Relaxed structures from a DFT study of NH3 adsorbed on bare monoclinic HfO2(-111)

They can include metastable forms and reference structures, such as a clean host or a free molecule. Learned potentials proposed many of the starting structures, and made any amorphous part.

A slab (H3Hf36NO72), relaxed in r2SCAN+rVV10 with the first 36 atoms held:
112
Lattice="11.8704 0 0 -4.9449 11.0328 0 0 0 26" pbc="T T F"
O 7.925 3.174 5
O 2.319 6.852 5
O -3.286 10.529 5
O 10.59 0.415 5.448
O 4.985 4.093 5.448
O -0.62 7.771 5.448
O 4.385 0.5 5.553
O -1.22 4.177 5.553
O 5.045 7.855 5.553
O 8.164 0.628 5.949
Hf 9.442 2.306 5.904
O 2.559 4.306 5.949
Hf 3.837 5.984 5.904
O -3.046 7.983 5.949
Hf -1.768 9.662 5.904
O 1.771 1.988 6.135
O 8.036 5.665 6.135
O 2.431 9.343 6.135
Hf 3.791 2.556 6.16
Hf -1.815 6.234 6.16
Hf 4.451 9.911 6.16
Hf 6.25 0.095 6.445
Hf 0.579 0.316 6.425
Hf 0.645 3.773 6.445
Hf 6.844 3.994 6.425
Hf 6.91 7.45 6.445
Hf 1.239 7.671 6.425
O 5.826 2.099 6.943
O 0.221 5.776 6.943
O 6.486 9.454 6.943
O -0.571 2.208 7.154
O 5.695 5.886 7.154
O 0.089 9.564 7.154
O 8.513 3.061 7.492
O 2.908 6.738 7.492
O -2.697 10.416 7.492
O 3.732 2.878 8.135
O -1.873 6.57 8.133
O 4.391 10.238 8.125
O 6.629 0.183 8.494
O 1.031 3.851 8.5
O 7.295 7.524 8.496
O 0.227 0.264 8.727
O 6.494 3.94 8.731
O 0.887 7.615 8.731
Hf 5.481 2.018 9.034
Hf -0.123 5.703 9.029
Hf 6.158 9.376 9.037
O 4.213 0.427 9.228
O -1.385 4.107 9.215
O 4.886 7.781 9.238
Hf -0.287 2.233 9.275
Hf 5.978 5.907 9.273
Hf 0.377 9.592 9.271
Hf 8.539 3.541 9.496
O 4.027 5.34 9.55
Hf 2.935 7.21 9.495
Hf -2.683 10.87 9.515
O 9.634 1.683 9.558
O -1.559 9.022 9.576
Hf 8.37 0.083 9.729
Hf 2.765 3.745 9.746
Hf -2.848 7.446 9.755
O 2.431 9.189 10.037
O 1.761 1.821 10.061
O 8.033 5.521 10.057
O 7.22 1.924 10.279
O 1.616 5.591 10.279
O -3.986 9.27 10.271
O 4.529 2.901 10.649
O -1.088 6.57 10.637
O 5.179 10.3 10.603
O -0.278 2.663 11.299
O 5.969 6.263 11.299
O 0.422 10.066 11.278
O 8.812 3.579 11.623
O 3.223 7.236 11.617
O -2.418 10.896 11.663
O 2.421 3.66 11.835
O 3.092 11.031 11.825
O -3.183 7.353 11.853
Hf 7.61 2.006 12.333
Hf 7.683 5.444 12.347
Hf 2.006 5.663 12.329
Hf 1.402 1.754 12.363
Hf 2.075 9.132 12.352
Hf -3.6 9.336 12.439
Hf 4.465 3.212 12.621
Hf -1.121 6.888 12.6
O 6.262 8.784 12.563
Hf 5.114 10.556 12.574
O 0.202 0.079 12.739
O 6.496 3.787 12.728
O 0.902 7.45 12.653
O 5.694 1.467 12.807
O 0.093 5.129 12.815
Hf 5.053 7.139 12.83
Hf -1.192 3.453 12.88
Hf -0.515 10.813 12.853
O 9.462 1.611 13.231
O 3.861 5.26 13.236
O -1.609 8.914 13.168
O 3.271 1.674 13.332
O -2.334 5.359 13.344
O 3.925 9.037 13.35
O 0.329 2.598 13.789
O 6.625 6.366 13.787
O 1.008 9.967 13.777
H 7.539 7.815 14.599
N -3.912 8.759 14.683
H -3.054 8.693 15.219
H 7.302 9.33 15.203
